Relaxed surfaces of FrSrBi2RbRa (Pmc21)

Miller indices refer to the conventional cell with roughly a = 5.8 Å, b = 10.3 Å, c = 9.8 Å. A slab's termination, or an adsorbate's site, needn't be the most stable one. Unless it was free, the lattice is the bulk crystal's, which may come from another functional.

A (010) slab (8 Bi, 4 Fr, 4 Ra, 4 Rb and 4 Sr atoms), relaxed in r2SCAN:
24
Lattice="5.8489 0 0 0 9.8499 0 0 0 35.4039" pbc="T T F"
Fr 0 0.481 8.034
Ra 2.924 6.2 9.092
Bi 2.924 2.754 9.34
Sr 0 3.468 10.949
Bi 0 6.993 11.044
Rb 2.924 0.062 11.873
Rb 2.924 5.022 13.249
Bi 0 1.979 13.982
Sr 0 8.38 14.203
Bi 2.924 7.716 15.941
Ra 2.924 1.47 16.001
Fr 0 4.795 16.825
Fr 0 9.72 18.579
Ra 2.924 6.395 19.403
Bi 2.924 2.791 19.463
Sr 0 3.455 21.201
Bi 0 6.904 21.422
Rb 2.924 0.097 22.155
Rb 2.924 4.987 23.531
Bi 0 2.068 24.36
Sr 0 8.393 24.455
Bi 2.924 7.679 26.064
Ra 2.924 1.275 26.312
Fr 0 5.406 27.37

A (011) slab (8 Bi, 4 Fr, 4 Ra, 4 Rb and 4 Sr atoms), relaxed in r2SCAN with the first 10 atoms held:
24
Lattice="5.8489 0 0 0 14.2372 0 0 0 28.6891" pbc="T T F"
Bi 0 7.833 11.429
Ra 2.924 6.015 12.515
Bi 0 13.173 13.134
Fr 0 2.97 13.19
Rb 2.924 10.456 13.227
Fr 0 7.718 15.462
Rb 2.924 0.62 15.83
Bi 2.924 4.456 15.853
Sr 0 12.013 16.307
Bi 2.924 10.314 17.06
Fr 0 0.268 7.603
Rb 2.924 8.361 8.813
Bi 2.924 11.964 8.873
Sr 0 5.021 9.478
Bi 2.924 3.559 9.815
Sr 0 11.132 10.359
Ra 2.924 0.174 11.343
Sr 0 3.624 17.521
Ra 2.924 6.869 18.449
Bi 0 0.376 18.61
Ra 2.924 12.931 19.544
Bi 0 5.747 20.1
Fr 0 9.529 20.284
Rb 2.924 3.347 20.713

A (001) slab (8 Bi, 4 Fr, 4 Ra, 4 Rb and 4 Sr atoms), relaxed in r2SCAN with the first 14 atoms held:
24
Lattice="5.8489 0 0 0 10.2799 0 0 0 36.1194" pbc="T T F"
Fr 0 4.212 12.994
Rb 2.924 0.689 13.275
Ra 2.924 6.877 14.614
Bi 0 8.942 15.087
Bi 2.924 3.443 15.945
Sr 0 1.696 16.576
Fr 0 6.068 17.919
Rb 2.924 9.591 18.2
Ra 2.924 3.403 19.539
Bi 0 1.338 20.012
Bi 2.924 6.837 20.87
Sr 0 8.584 21.501
Fr 0 4.212 22.844
Rb 2.924 0.689 23.125
Rb 2.924 9.612 8.645
Ra 2.924 3.557 9.571
Bi 0 1.41 10.113
Bi 2.924 6.803 11.058
Sr 0 8.532 11.598
Ra 2.924 6.897 24.497
Bi 0 8.885 24.911
Bi 2.924 3.425 25.981
Sr 0 1.589 26.263
Fr 0 5.781 27.727
